Relaxed structures from a DFT study of Si3Ge (P-4m2) with In on 12.5% of the Ge sites (1.5×10²¹ cm⁻³); ordered alloy, periodic array of neutral dopants, at the undoped r2SCAN lattice

They can include metastable forms, forms that only their symmetry keeps from distorting, and reference structures, such as a clean host or a free molecule. Many lattices were held, and may come from another functional.

A doped cell (Ge7InSi24), relaxed in r2SCAN on the undoped crystal's lattice:
{"group": "I-42m", "cell": {"a": 10.99, "c": 10.985}, "sites": [["Ge", "2b", 0, 0, 0.5], ["Ge", "4c", 0, 0.5, 0], ["Ge", "8i", 0.2486, 0.2486, 0.5002], ["In", "2a", 0, 0, 0], ["Si", "8i", 0.124, 0.124, 0.6276], ["Si", "8i", 0.1312, 0.1312, 0.1346], ["Si", "16j", 0.0008, 0.2517, 0.2521], ["Si", "16j", 0.1235, 0.3748, 0.8735]]}
